Relaxed crystal structures

Tl2TeS4 (C2/m), relaxed in r2SCAN+rVV10:
{"group": "C2/m", "cell": {"a": 10.316, "b": 8.151, "c": 4.847, "beta": 115.23}, "sites": [["Tl", "4i", 0.3245, 0, 0.6818], ["Te", "2a", 0, 0, 0], ["S", "8j", 0.0831, 0.2351, 0.7179]]}

Tl2TeS4 (P21/c), relaxed in r2SCAN+rVV10:
{"group": "P2_1/c", "cell": {"a": 8.144, "b": 12.167, "c": 8.509, "beta": 75.82}, "sites": [["Tl", "4e", 0.2651, 0.6186, 0.6555], ["Tl", "4e", 0.5357, 0.6621, -0.0902], ["Te", "4e", 0.1136, 0.5423, 0.2249], ["S", "4e", 0.2239, 0.4651, -0.0319], ["S", "4e", 0.3505, 0.6263, 0.278], ["S", "4e", 0.1417, 0.3658, 0.4019], ["S", "4e", 0.3395, 0.3929, 0.5011]]}
